Relaxed structures from a DFT study of the intrinsic stacking fault on (111) in a random zinc-blende Cd0.5Mg0.5Te alloy

They can include metastable forms and reference structures, such as a clean host or a free molecule. Learned potentials proposed many of the starting structures, and made any amorphous part.

The alloy (36 Cd, 36 Mg and 72 Te atoms), relaxed in r2SCAN:
144
Lattice="13.8125 -7.9747 0 0 15.9493 0 0 -2.6582 22.566" pbc="T T T"
Cd 11.534 -6.669 0.49
Cd 4.58 -2.643 0.463
Cd 9.207 -2.649 0.485
Mg 2.303 1.333 0.46
Mg 6.898 1.329 0.463
Mg 11.518 1.334 0.47
Cd 0.025 5.318 0.463
Mg 4.604 5.309 0.468
Mg 9.215 5.294 0.495
Mg 13.809 5.324 0.467
Cd 2.296 9.308 0.45
Cd 6.897 9.282 0.491
Te 11.516 -6.652 3.335
Te 4.588 -2.685 3.302
Te 9.207 -2.698 3.319
Te 6.937 1.346 3.263
Te 11.482 1.342 3.27
Te 2.275 1.352 3.26
Te 0.014 5.286 3.301
Te 4.646 5.341 3.264
Te 9.213 5.322 3.302
Te 13.776 5.344 3.264
Te 2.322 9.33 3.289
Te 6.907 9.3 3.336
Mg 9.212 -5.339 4.231
Cd 2.285 -1.316 4.241
Cd 6.899 -1.321 4.227
Cd 11.518 -1.325 4.233
Mg -0.001 2.65 4.241
Cd 4.607 2.665 4.217
Mg 9.207 2.673 4.222
Cd 13.802 2.669 4.23
Mg 6.925 6.646 4.228
Mg 11.499 6.646 4.236
Cd 2.318 6.652 4.228
Mg 4.613 10.627 4.236
Te 9.243 -5.302 7.032
Te 13.787 -5.343 7.04
Te 9.237 2.682 7.019
Te 11.549 6.626 7.036
Te 6.885 6.672 7.028
Te 4.57 10.615 7.036
Te 11.523 -1.361 7.072
Te 2.291 -1.328 7.086
Te 6.873 -1.309 7.065
Te 4.604 2.628 7.056
Te 13.811 2.69 7.072
Te 2.34 6.656 7.066
Mg 13.81 -7.977 7.997
Cd 6.901 -4 7.97
Mg 11.524 -4.001 8
Mg 4.584 -0.006 7.99
Cd 9.213 0.011 7.98
Cd 2.289 3.977 8
Cd 6.911 3.998 7.989
Mg 11.51 3.993 7.985
Cd 0.012 7.983 8.003
Mg 4.616 7.988 8.004
Cd 9.226 7.969 7.984
Mg 2.305 11.967 7.974
Te 13.81 -7.939 10.801
Te 6.905 -3.996 10.809
Te 11.556 -4.011 10.799
Te 4.56 0.021 10.787
Te 9.21 0.007 10.817
Te 2.296 3.986 10.846
Te 6.901 4.035 10.831
Te 11.479 4.006 10.781
Te 0.034 7.952 10.847
Te 4.571 7.957 10.802
Te 9.246 7.957 10.827
Te 2.291 11.922 10.773
Cd 4.584 -2.654 11.743
Cd 9.231 -2.672 11.748
Cd 6.885 1.343 11.742
Mg 4.588 5.32 11.745
Cd -0.001 13.298 11.74
Mg 11.517 -6.644 11.76
Mg 2.288 1.335 11.753
Cd 11.53 1.341 11.763
Mg 0.002 5.308 11.77
Mg 9.209 5.316 11.761
Mg 2.309 9.304 11.764
Cd 6.902 9.278 11.751
Te 4.566 5.299 14.549
Te 11.486 -6.63 14.564
Te 4.569 -2.674 14.583
Te 9.24 -2.678 14.589
Te 6.901 1.326 14.582
Te 2.291 1.365 14.554
Te 11.549 1.351 14.607
Te -0.001 5.319 14.578
Te 9.237 5.326 14.564
Te 2.27 9.324 14.566
Te 6.921 9.275 14.594
Te 0 13.265 14.586
Cd 13.806 -7.975 15.518
Cd 6.904 -3.99 15.522
Mg 11.53 -3.994 15.511
Cd 4.583 0 15.537
Cd 9.225 0.002 15.519
Mg 2.286 3.994 15.523
Cd 6.905 4.003 15.519
Mg 11.507 3.995 15.515
Mg 0.008 7.964 15.513
Cd 4.58 7.968 15.524
Mg 9.22 7.963 15.499
Mg 2.291 11.956 15.528
Te 11.544 -3.973 18.314
Te 2.298 3.984 18.331
Te 11.546 4.005 18.32
Te 0.03 7.955 18.321
Te 9.21 7.972 18.301
Te 2.302 11.961 18.335
Te 6.875 -3.968 18.363
Te 0.038 -0.018 18.362
Te 4.572 -0.014 18.377
Te 9.211 0.01 18.357
Te 6.877 4.008 18.358
Te 4.562 7.957 18.366
Cd 11.52 -6.647 19.269
Mg 4.58 -2.662 19.285
Cd 9.22 -2.67 19.294
Mg 2.301 1.35 19.275
Cd 6.893 1.334 19.309
Cd 11.536 1.335 19.296
Mg 0.013 5.317 19.26
Mg 4.579 5.313 19.27
Cd 9.22 5.313 19.291
Mg 2.288 9.318 19.257
Cd 6.898 9.295 19.271
Mg 0.014 13.286 19.274
Te 11.514 -6.656 22.103
Te 4.603 -2.619 22.087
Te 9.211 -2.624 22.132
Te 13.78 -2.645 22.061
Te 2.34 1.312 22.078
Te 11.516 1.331 22.141
Te 4.596 5.277 22.071
Te 9.216 5.272 22.126
Te 2.263 9.325 22.058
Te 6.898 9.295 22.106
Te 0.041 13.272 22.077
Te 6.912 1.33 22.152

The alloy (36 Cd, 36 Mg and 72 Te atoms), relaxed in r2SCAN:
144
Lattice="13.8125 -7.9747 0 0 15.9493 0 2.3021 1.3291 22.5658" pbc="T T T"
Cd 13.839 -2.657 0.462
Cd 9.211 -2.648 0.484
Mg 2.303 1.332 0.46
Mg 6.9 1.329 0.464
Mg 11.518 1.335 0.472
Mg 4.604 5.309 0.467
Mg 9.215 5.295 0.496
Mg 13.809 5.325 0.468
Cd 2.297 9.309 0.45
Cd 6.898 9.282 0.491
Cd 11.534 9.282 0.491
Cd 4.581 13.307 0.461
Te 9.208 -2.699 3.318
Te 13.824 -2.69 3.3
Te 2.273 1.35 3.26
Te 6.936 1.345 3.263
Te 11.481 1.342 3.272
Te 4.645 5.34 3.264
Te 9.212 5.32 3.302
Te 13.774 5.343 3.265
Te 2.321 9.328 3.289
Te 6.906 9.299 3.336
Te 11.515 9.297 3.336
Te 4.587 13.264 3.3
Mg 13.811 -5.325 4.242
Cd 6.899 -1.323 4.225
Cd 11.518 -1.326 4.235
Cd 4.605 2.663 4.215
Mg 9.207 2.672 4.225
Cd 13.802 2.668 4.231
Cd 2.316 6.648 4.228
Mg 6.924 6.644 4.228
Mg 11.498 6.645 4.237
Mg 4.612 10.627 4.234
Mg 9.211 10.609 4.231
Cd 2.285 14.631 4.24
Te 13.788 -5.338 7.042
Te 9.24 2.684 7.022
Te 11.548 6.628 7.038
Te 6.887 6.672 7.028
Te 4.569 10.618 7.034
Te 9.241 10.65 7.032
Te 11.524 -1.358 7.073
Te 6.873 -1.308 7.062
Te 4.602 2.629 7.055
Te 13.813 2.694 7.073
Te 2.34 6.654 7.066
Te 2.291 14.621 7.086
Mg 11.522 -3.998 8
Mg 4.584 -0.005 7.987
Cd 9.211 0.012 7.98
Cd 13.828 0.011 8.002
Cd 2.29 3.977 8.009
Cd 6.91 3.997 7.986
Mg 11.513 3.995 7.989
Mg 4.616 7.989 7.995
Cd 9.225 7.973 7.987
Mg 13.811 7.976 7.991
Mg 2.307 11.968 7.981
Cd 6.899 11.952 7.972
Te 11.551 -4.01 10.797
Te 4.559 0.02 10.782
Te 9.204 0.005 10.816
Te 13.849 -0.021 10.845
Te 6.898 4.03 10.827
Te 11.483 4.007 10.786
Te 4.567 7.955 10.791
Te 9.242 7.961 10.83
Te 13.811 8.013 10.792
Te 2.294 11.921 10.782
Te 6.9 11.955 10.81
Te 2.297 3.983 10.857
Cd 6.881 1.342 11.748
Mg 4.591 5.321 11.746
Mg 9.205 5.316 11.747
Cd 13.813 5.328 11.742
Cd 6.896 9.277 11.747
Cd 9.226 -2.673 11.752
Mg 13.812 -2.667 11.763
Mg 2.288 1.331 11.76
Cd 11.526 1.338 11.755
Mg 2.312 9.301 11.77
Mg 11.517 9.305 11.757
Cd 4.584 13.298 11.755
Te 9.207 5.312 14.546
Te 9.228 -2.684 14.593
Te 13.786 -2.644 14.568
Te 2.3 1.3 14.562
Te 6.87 1.312 14.589
Te 11.541 1.316 14.595
Te 13.849 5.336 14.588
Te 4.595 5.352 14.551
Te 2.306 9.307 14.576
Te 6.87 9.281 14.589
Te 11.541 9.313 14.56
Te 4.568 13.311 14.598
Mg 11.522 -4.001 15.504
Mg 4.585 0.002 15.533
Cd 9.206 -0.001 15.525
Mg 13.834 -0.005 15.505
Cd 2.297 3.983 15.512
Cd 6.894 3.991 15.532
Cd 11.523 3.998 15.517
Mg 4.581 7.974 15.533
Cd 9.219 7.978 15.517
Mg 13.814 7.98 15.508
Mg 2.3 11.948 15.516
Cd 6.889 11.96 15.526
Te 11.513 -3.991 18.305
Te 4.604 0.001 18.339
Te 13.846 0.015 18.309
Te 4.598 7.97 18.339
Te 13.849 7.99 18.314
Te 2.329 11.942 18.323
Te 9.179 0.019 18.366
Te 2.341 3.966 18.357
Te 6.877 3.975 18.372
Te 11.514 3.999 18.355
Te 9.182 7.992 18.356
Te 6.866 11.945 18.37
Cd 9.202 -2.667 19.274
Cd 13.825 -2.659 19.265
Mg 2.315 1.323 19.274
Mg 6.884 1.328 19.283
Cd 11.524 1.319 19.291
Mg 4.604 5.334 19.274
Cd 9.197 5.32 19.311
Cd 13.837 5.324 19.297
Mg 2.313 9.304 19.263
Mg 6.885 9.3 19.269
Cd 11.524 9.296 19.291
Mg 4.59 13.305 19.256
Te 9.202 -2.666 22.109
Te 13.818 -2.668 22.1
Te 2.342 1.311 22.077
Te 6.906 1.37 22.086
Te 11.514 1.365 22.13
Te 4.643 5.299 22.078
Te 13.818 5.319 22.142
Te 2.27 9.317 22.064
Te 6.899 9.265 22.069
Te 11.52 9.26 22.126
Te 4.565 13.313 22.057
Te 9.215 5.318 22.153

The alloy (36 Cd, 36 Mg and 72 Te atoms), relaxed in r2SCAN:
144
Lattice="13.8125 -7.9747 0 0 15.9493 0 -2.3021 1.3291 22.5655" pbc="T T T"
Cd 4.579 -2.642 0.463
Cd 9.209 -2.648 0.483
Mg 2.302 1.332 0.461
Mg 6.897 1.329 0.464
Mg 11.518 1.333 0.471
Cd 0.027 5.318 0.461
Mg 4.604 5.308 0.469
Mg 9.213 5.295 0.494
Cd 2.296 9.309 0.451
Cd 6.898 9.282 0.491
Cd 11.533 9.28 0.489
Mg -0.004 13.298 0.468
Te 9.208 -2.699 3.317
Te 6.937 1.345 3.263
Te 11.483 1.341 3.271
Te 2.275 1.351 3.262
Te 0.016 5.285 3.299
Te 4.647 5.339 3.265
Te 9.213 5.321 3.301
Te 2.323 9.328 3.29
Te 6.908 9.299 3.337
Te 11.517 9.296 3.334
Te -0.035 13.318 3.265
Te 4.589 13.263 3.302
Cd 2.287 -1.317 4.242
Cd 6.9 -1.322 4.227
Cd 11.519 -1.328 4.232
Mg -0.001 2.65 4.241
Cd 4.607 2.663 4.218
Mg 9.208 2.672 4.221
Mg 6.925 6.645 4.229
Mg 11.499 6.645 4.235
Cd 2.319 6.65 4.23
Cd -0.009 10.644 4.23
Mg 4.613 10.626 4.237
Mg 9.213 10.609 4.229
Te 9.241 -5.301 7.03
Te -0.028 2.638 7.041
Te 9.238 2.684 7.018
Te 11.546 6.626 7.035
Te 6.884 6.672 7.028
Te 4.566 10.619 7.037
Te 11.522 -1.361 7.07
Te 6.872 -1.307 7.064
Te 4.603 2.63 7.058
Te 2.339 6.658 7.068
Te -0.001 10.67 7.072
Te 2.292 14.624 7.088
Mg 11.519 -3.999 8.005
Mg -0.005 0.001 7.987
Mg 4.585 -0.004 7.994
Cd 9.213 0.012 7.977
Cd 2.288 3.979 8.003
Cd 6.913 3.997 7.99
Mg 11.51 3.994 7.988
Cd 0.009 7.987 7.997
Mg 4.617 7.991 8.003
Cd 9.224 7.97 7.984
Mg 2.304 11.971 7.983
Cd 6.9 11.951 7.967
Te 11.548 -4.011 10.805
Te -0.003 0.038 10.787
Te 4.564 0.021 10.792
Te 9.211 0.006 10.814
Te 2.297 3.986 10.85
Te 6.905 4.032 10.831
Te 11.479 4.003 10.785
Te 0.03 7.956 10.84
Te 4.577 7.96 10.801
Te 9.247 7.956 10.826
Te 2.288 11.928 10.785
Te 6.906 11.953 10.805
Mg 4.592 5.321 11.737
Cd -0.007 13.306 11.743
Cd 4.586 13.295 11.748
Mg 11.518 -6.645 11.758
Cd 9.229 -2.67 11.757
Mg 2.286 1.333 11.75
Cd 6.889 1.342 11.751
Cd 11.529 1.338 11.771
Mg -0.001 5.31 11.754
Mg 9.21 5.317 11.764
Mg 2.308 9.303 11.755
Cd 6.908 9.279 11.756
Te 4.602 5.312 14.541
Te 9.189 -2.648 14.602
Te 2.265 1.311 14.551
Te 6.929 1.312 14.591
Te 11.514 1.336 14.618
Te 9.244 5.333 14.566
Te -0.01 5.351 14.557
Te 2.268 9.287 14.553
Te 6.935 9.306 14.601
Te 11.512 9.274 14.561
Te -0.034 13.312 14.589
Te 4.617 13.27 14.588
Cd 11.511 -3.999 15.526
Mg -0.008 0.004 15.524
Cd 4.591 0.002 15.524
Mg 9.221 -0.002 15.512
Cd 2.292 3.986 15.522
Cd 6.919 3.996 15.514
Mg 11.505 3.987 15.519
Mg -0.008 7.977 15.528
Cd 4.599 7.975 15.521
Mg 9.219 7.968 15.51
Cd 2.283 11.958 15.523
Mg 6.909 11.952 15.503
Te 0.001 0 18.331
Te 9.239 0.015 18.316
Te 11.538 3.971 18.325
Te -0.003 7.969 18.337
Te 9.246 7.989 18.316
Te 6.906 11.959 18.305
Te 11.551 -4.01 18.368
Te 4.571 0.019 18.364
Te 2.273 3.97 18.363
Te 6.91 4 18.351
Te 4.573 7.99 18.359
Te 2.261 11.942 18.366
Mg 11.526 -6.656 19.276
Cd 9.219 -2.661 19.267
Mg 2.277 1.327 19.283
Cd 6.916 1.32 19.291
Mg 11.523 1.329 19.259
Mg 0.005 5.333 19.273
Cd 4.59 5.317 19.308
Cd 9.232 5.323 19.3
Mg 2.278 9.3 19.273
Cd 6.918 9.296 19.286
Mg -0.012 13.306 19.255
Cd 4.594 13.282 19.274
Te 11.551 -6.665 22.079
Te 9.213 -2.668 22.102
Te 11.478 1.343 22.061
Te 2.3 1.369 22.086
Te 6.907 1.365 22.13
Te 0.04 5.298 22.077
Te 9.212 5.319 22.144
Te 2.294 9.265 22.073
Te 6.914 9.26 22.123
Te -0.04 13.313 22.056
Te 4.596 13.284 22.108
Te 4.609 5.317 22.151

The alloy (36 Cd, 36 Mg and 72 Te atoms), relaxed in r2SCAN:
144
Lattice="13.8125 -7.9747 0 0 15.9493 0 2.3021 1.3291 22.5652" pbc="T T T"
Cd 13.838 -2.661 0.472
Cd 9.212 -2.646 0.481
Mg 2.3 1.328 0.455
Mg 6.899 1.332 0.455
Mg 11.517 1.332 0.466
Mg 4.604 5.311 0.453
Mg 9.213 5.299 0.49
Mg 13.806 5.32 0.458
Cd 2.298 9.304 0.46
Cd 6.898 9.289 0.499
Cd 11.528 9.282 0.493
Cd 4.581 13.305 0.467
Te 9.21 -2.696 3.314
Te 13.828 -2.691 3.308
Te 2.274 1.349 3.257
Te 6.938 1.348 3.256
Te 11.482 1.342 3.267
Te 4.646 5.34 3.253
Te 9.213 5.321 3.297
Te 13.774 5.341 3.257
Te 2.323 9.327 3.297
Te 6.908 9.302 3.341
Te 11.515 9.297 3.337
Te 4.589 13.265 3.305
Mg 13.813 -5.329 4.244
Cd 6.902 -1.318 4.222
Cd 11.519 -1.324 4.234
Cd 4.606 2.665 4.208
Mg 9.208 2.673 4.22
Cd 13.801 2.669 4.23
Cd 2.322 6.647 4.23
Mg 6.924 6.644 4.222
Mg 11.499 6.643 4.233
Mg 4.613 10.629 4.241
Mg 9.213 10.613 4.232
Cd 2.282 14.631 4.238
Te 13.786 -5.342 7.044
Te 4.602 2.629 7.049
Te 9.238 2.683 7.018
Te 11.546 6.625 7.034
Te 6.884 6.672 7.022
Te 4.568 10.618 7.041
Te 9.242 10.65 7.032
Te 11.523 -1.36 7.072
Te 6.875 -1.306 7.059
Te 13.811 2.693 7.072
Te 2.341 6.654 7.068
Te 2.289 14.621 7.084
Mg 11.522 -3.999 8.003
Mg 4.584 -0.005 7.982
Cd 9.213 0.011 7.98
Cd 13.826 0.01 8.001
Cd 2.29 3.976 8.004
Cd 6.91 3.998 7.981
Mg 11.511 3.994 7.988
Mg 4.618 7.989 8
Cd 9.223 7.97 7.98
Mg 13.808 7.972 7.993
Mg 2.303 11.969 7.981
Cd 6.901 11.955 7.97
Te 11.554 -4.008 10.803
Te 4.564 0.02 10.778
Te 9.212 0.006 10.816
Te 13.85 -0.02 10.843
Te 6.901 4.034 10.823
Te 11.482 4.007 10.787
Te 4.576 7.957 10.798
Te 9.244 7.959 10.822
Te 13.81 8.01 10.796
Te 2.291 11.924 10.783
Te 6.908 11.96 10.807
Te 2.3 3.986 10.851
Mg 2.291 1.333 11.741
Cd 6.886 1.343 11.732
Mg 4.594 5.32 11.74
Mg 9.205 5.317 11.747
Cd 13.812 5.327 11.747
Cd 6.904 9.282 11.743
Mg 11.516 9.306 11.749
Cd 4.587 13.297 11.742
Cd 9.231 -2.67 11.756
Mg 13.817 -2.666 11.758
Cd 11.532 1.34 11.758
Mg 2.315 9.303 11.758
Te 2.293 1.292 14.538
Te 4.569 5.337 14.542
Te 9.234 5.336 14.544
Te 11.479 9.283 14.549
Te 9.239 -2.677 14.599
Te 13.814 -2.63 14.561
Te 6.902 1.335 14.568
Te 11.547 1.317 14.599
Te 13.81 5.316 14.595
Te 2.272 9.286 14.557
Te 6.924 9.323 14.581
Te 4.566 13.306 14.579
Cd 13.801 -5.318 15.493
Cd 6.907 -1.339 15.52
Mg 11.518 -1.331 15.503
Cd 4.582 2.666 15.52
Cd 9.221 2.669 15.511
Mg 13.823 2.668 15.507
Mg 2.294 6.65 15.515
Cd 6.901 6.638 15.514
Mg 11.517 6.647 15.498
Cd 4.586 10.626 15.525
Mg 9.219 10.628 15.511
Mg 2.281 14.621 15.521
Te 13.841 -5.339 18.336
Te 11.511 -1.333 18.304
Te 13.848 2.646 18.31
Te 11.511 6.633 18.3
Te 2.339 6.662 18.317
Te 9.182 10.609 18.311
Te 2.326 14.638 18.321
Te 6.872 -1.311 18.364
Te 9.179 2.645 18.352
Te 4.597 2.663 18.365
Te 6.876 6.656 18.357
Te 4.601 10.633 18.374
Cd 9.199 -2.667 19.27
Cd 13.829 -2.657 19.262
Mg 2.312 1.321 19.275
Mg 6.889 1.332 19.282
Cd 11.521 1.333 19.282
Mg 4.598 5.311 19.273
Cd 9.202 5.32 19.3
Cd 13.824 5.316 19.291
Mg 2.308 9.296 19.268
Mg 6.9 9.305 19.267
Cd 11.507 9.299 19.284
Mg 4.593 13.286 19.262
Te 9.202 -2.663 22.107
Te 13.82 -2.669 22.1
Te 2.335 1.31 22.081
Te 6.906 1.366 22.088
Te 11.513 1.365 22.123
Te 4.639 5.296 22.079
Te 9.216 5.32 22.143
Te 13.811 5.316 22.136
Te 2.272 9.311 22.072
Te 6.903 9.272 22.071
Te 11.513 9.264 22.123
Te 4.567 13.307 22.065

The alloy (36 Cd, 36 Mg and 72 Te atoms), relaxed in r2SCAN:
144
Lattice="13.8125 -7.9747 0 0 15.9493 0 -2.3021 1.3291 22.5662" pbc="T T T"
Cd 4.577 -2.644 0.471
Cd 9.208 -2.646 0.48
Mg 2.301 1.329 0.452
Mg 6.894 1.333 0.458
Mg 11.519 1.332 0.466
Cd 0.03 5.315 0.468
Mg 4.601 5.311 0.455
Mg 9.209 5.3 0.488
Cd 2.299 9.306 0.461
Cd 6.896 9.289 0.494
Cd 11.529 9.282 0.499
Mg -0.002 13.297 0.459
Te 9.207 -2.697 3.314
Te 6.936 1.348 3.258
Te 11.482 1.342 3.267
Te 2.274 1.35 3.255
Te 0.015 5.284 3.305
Te 4.645 5.34 3.254
Te 9.21 5.321 3.296
Te 2.323 9.329 3.297
Te 6.905 9.302 3.337
Te 11.515 9.296 3.341
Te -0.037 13.317 3.258
Te 4.587 13.266 3.307
Cd 2.282 -1.316 4.241
Cd 6.9 -1.318 4.223
Cd 11.518 -1.325 4.231
Mg 0.001 2.647 4.242
Cd 4.604 2.665 4.211
Mg 9.207 2.673 4.219
Cd 2.321 6.648 4.23
Mg 6.922 6.645 4.222
Mg 11.498 6.642 4.232
Cd -0.013 10.645 4.229
Mg 4.613 10.629 4.242
Mg 9.21 10.612 4.23
Te 9.242 -5.299 7.031
Te -0.024 2.632 7.042
Te 9.24 2.683 7.018
Te 11.548 6.624 7.033
Te 6.885 6.673 7.022
Te 4.571 10.619 7.042
Te 11.524 -1.361 7.069
Te 6.876 -1.306 7.061
Te 4.604 2.63 7.05
Te 2.343 6.654 7.067
Te 0 10.667 7.071
Te 2.291 14.621 7.086
Mg 11.524 -4 7.999
Mg 4.585 -0.004 7.985
Cd 9.215 0.011 7.98
Cd 2.292 3.976 8.004
Cd 6.912 3.999 7.982
Mg 11.513 3.992 7.988
Cd 0.014 7.984 7.998
Mg 4.619 7.99 8.001
Cd 9.225 7.97 7.978
Mg 2.305 11.969 7.982
Cd 6.903 11.956 7.972
Mg -0.004 15.946 7.992
Te 6.907 -3.987 10.81
Te 11.553 -4.012 10.798
Te -0.005 0.031 10.795
Te 4.562 0.024 10.782
Te 9.211 0.005 10.816
Te 6.9 4.037 10.824
Te 11.482 4.003 10.785
Te 0.035 7.951 10.84
Te 4.575 7.96 10.799
Te 9.244 7.959 10.82
Te 2.288 11.925 10.783
Te 2.298 3.985 10.851
Mg 11.517 -6.645 11.749
Mg 2.284 1.333 11.743
Cd 6.887 1.346 11.733
Mg 4.591 5.322 11.738
Mg 9.209 5.317 11.745
Cd 6.906 9.283 11.741
Cd 4.583 13.3 11.742
Cd 9.235 -2.671 11.755
Cd 11.533 1.337 11.759
Mg 0.001 5.306 11.756
Mg 2.309 9.302 11.756
Cd -0.004 13.299 11.751
Te 2.284 1.293 14.54
Te 4.566 5.339 14.54
Te 9.245 5.335 14.542
Te 11.483 9.282 14.55
Te 9.251 -2.679 14.598
Te 6.906 1.338 14.569
Te 11.552 1.312 14.599
Te -0.001 5.341 14.559
Te 2.264 9.285 14.555
Te 6.93 9.323 14.579
Te -0.005 13.286 14.599
Te 4.564 13.308 14.58
Mg 9.222 -5.323 15.513
Cd 6.913 -1.341 15.5
Mg 11.524 -1.332 15.522
Cd -0.014 2.659 15.511
Cd 4.58 2.668 15.506
Cd 9.227 2.668 15.508
Mg 2.291 6.648 15.514
Cd 6.905 6.634 15.496
Mg 11.518 6.65 15.514
Mg 0.01 10.64 15.525
Cd 4.586 10.624 15.504
Mg 2.279 14.622 15.523
Te 2.262 -1.307 18.324
Te 6.909 -1.336 18.341
Te 11.551 -1.313 18.326
Te 4.566 2.644 18.347
Te 9.242 2.645 18.35
Te 6.906 6.629 18.336
Te 2.27 6.661 18.316
Te 11.539 6.664 18.317
Te 0.004 10.64 18.333
Te 4.573 10.609 18.347
Te 9.242 10.607 18.314
Te -0.004 2.662 18.36
Mg 11.52 -6.652 19.275
Cd 9.233 -2.669 19.271
Mg 2.281 1.324 19.279
Cd 6.905 1.338 19.29
Mg 11.534 1.324 19.265
Mg 0.004 5.313 19.266
Cd 4.582 5.32 19.298
Cd 9.23 5.319 19.302
Mg 2.281 9.297 19.266
Cd 6.913 9.305 19.286
Mg -0.005 13.286 19.255
Cd 4.58 13.291 19.269
Te 11.544 -6.664 22.08
Te 9.217 -2.67 22.107
Te 11.484 1.339 22.07
Te 2.3 1.364 22.085
Te 6.905 1.368 22.132
Te 0.037 5.295 22.073
Te 4.606 5.32 22.142
Te 9.209 5.319 22.147
Te 2.296 9.27 22.07
Te 6.911 9.267 22.126
Te -0.036 13.307 22.059
Te 4.592 13.289 22.107

The alloy (36 Cd, 36 Mg and 72 Te atoms), relaxed in r2SCAN:
144
Lattice="13.8125 -7.9747 0 0 15.9493 0 0 -2.6582 22.5659" pbc="T T T"
Cd 11.532 -6.667 0.499
Cd 4.58 -2.645 0.466
Cd 9.211 -2.648 0.483
Mg 2.3 1.327 0.456
Mg 6.897 1.331 0.455
Mg 11.52 1.331 0.466
Cd 0.027 5.314 0.466
Mg 4.602 5.31 0.454
Mg 9.213 5.297 0.487
Mg 13.808 5.321 0.455
Cd 2.298 9.305 0.464
Cd 6.898 9.291 0.497
Te 11.516 -6.654 3.342
Te 4.588 -2.685 3.304
Te 9.209 -2.698 3.316
Te 2.274 1.349 3.258
Te 6.937 1.346 3.256
Te 11.482 1.34 3.267
Te 0.015 5.283 3.303
Te 4.646 5.339 3.253
Te 9.212 5.32 3.295
Te 13.775 5.342 3.255
Te 2.323 9.327 3.3
Te 6.907 9.301 3.34
Mg 9.213 -5.338 4.232
Cd 2.282 -1.319 4.239
Cd 6.9 -1.32 4.223
Cd 11.52 -1.326 4.233
Mg 0.001 2.647 4.244
Cd 4.606 2.664 4.209
Mg 9.207 2.672 4.219
Cd 13.8 2.67 4.229
Cd 2.322 6.646 4.23
Mg 6.924 6.643 4.222
Mg 11.498 6.641 4.233
Mg 4.614 10.628 4.241
Te 9.242 -5.298 7.032
Te 13.788 -5.34 7.043
Te 4.604 2.631 7.049
Te 9.239 2.685 7.017
Te 11.546 6.626 7.035
Te 6.885 6.674 7.022
Te 4.57 10.62 7.041
Te 11.524 -1.36 7.071
Te 2.29 -1.328 7.085
Te 6.875 -1.305 7.06
Te 13.811 2.694 7.071
Te 2.342 6.655 7.068
Mg 13.808 -7.976 7.992
Cd 6.902 -3.993 7.971
Mg 11.523 -3.998 8.003
Mg 4.584 -0.003 7.982
Cd 9.214 0.013 7.978
Cd 2.291 3.977 8.004
Cd 6.911 3.999 7.983
Mg 11.511 3.994 7.988
Cd 0.014 7.986 7.998
Mg 4.619 7.991 8
Cd 9.224 7.972 7.982
Mg 2.304 11.969 7.981
Te 13.808 -7.942 10.795
Te 6.907 -3.99 10.809
Te 11.553 -4.012 10.802
Te 4.562 0.022 10.778
Te 9.211 0.006 10.815
Te 6.9 4.034 10.825
Te 11.482 4.004 10.786
Te 0.037 7.952 10.84
Te 4.575 7.958 10.798
Te 9.243 7.959 10.824
Te 2.289 11.922 10.782
Te 2.299 3.982 10.851
Cd 4.584 -2.651 11.737
Mg 2.287 1.33 11.744
Cd 6.885 1.342 11.734
Mg 4.591 5.32 11.738
Mg 9.207 5.317 11.745
Cd 13.811 5.325 11.747
Cd 6.903 9.282 11.746
Mg 11.517 -6.645 11.754
Cd 9.232 -2.67 11.753
Cd 11.533 1.337 11.757
Mg 0.003 5.307 11.755
Mg 2.312 9.3 11.759
Te 2.288 1.291 14.542
Te 4.563 5.34 14.54
Te 9.24 5.338 14.542
Te 11.484 -6.665 14.555
Te 9.243 -2.673 14.594
Te 4.564 -2.638 14.574
Te 6.901 1.335 14.57
Te 11.551 1.315 14.598
Te 0 5.347 14.558
Te 13.811 5.315 14.594
Te 2.267 9.285 14.559
Te 6.922 9.326 14.585
Mg 9.22 -5.317 15.504
Cd 13.803 -5.312 15.504
Mg 2.281 -1.328 15.529
Cd 6.909 -1.34 15.512
Mg 11.519 -1.329 15.512
Cd 4.58 2.668 15.512
Cd 9.224 2.667 15.501
Cd 6.902 6.637 15.503
Mg 11.519 6.648 15.506
Mg 2.29 6.65 15.522
Mg 0.009 10.643 15.515
Cd 4.582 10.632 15.516
Te 9.211 -5.322 18.303
Te 2.298 -1.327 18.334
Te 11.543 -1.344 18.314
Te 9.21 2.647 18.341
Te 0.036 2.674 18.349
Te 2.3 6.649 18.327
Te 6.879 6.619 18.343
Te 11.544 6.622 18.308
Te 0.031 10.653 18.32
Te 6.876 -1.348 18.355
Te 4.569 2.674 18.355
Te 4.565 10.652 18.361
Cd 11.523 -6.655 19.265
Mg 4.581 -2.655 19.282
Cd 9.218 -2.658 19.289
Mg 2.301 1.313 19.27
Cd 6.89 1.329 19.3
Cd 11.533 1.325 19.293
Mg 0.014 5.32 19.264
Mg 4.582 5.32 19.27
Cd 9.218 5.321 19.292
Mg 2.291 9.292 19.258
Cd 6.896 9.301 19.266
Mg 0.012 13.29 19.272
Te 11.516 -6.658 22.103
Te 4.602 -2.622 22.087
Te 9.211 -2.623 22.128
Te 13.786 -2.649 22.069
Te 2.338 1.305 22.077
Te 6.911 1.331 22.145
Te 11.512 1.327 22.139
Te 4.599 5.285 22.073
Te 9.215 5.28 22.13
Te 2.265 9.317 22.061
Te 6.899 9.301 22.105
Te 0.034 13.273 22.077
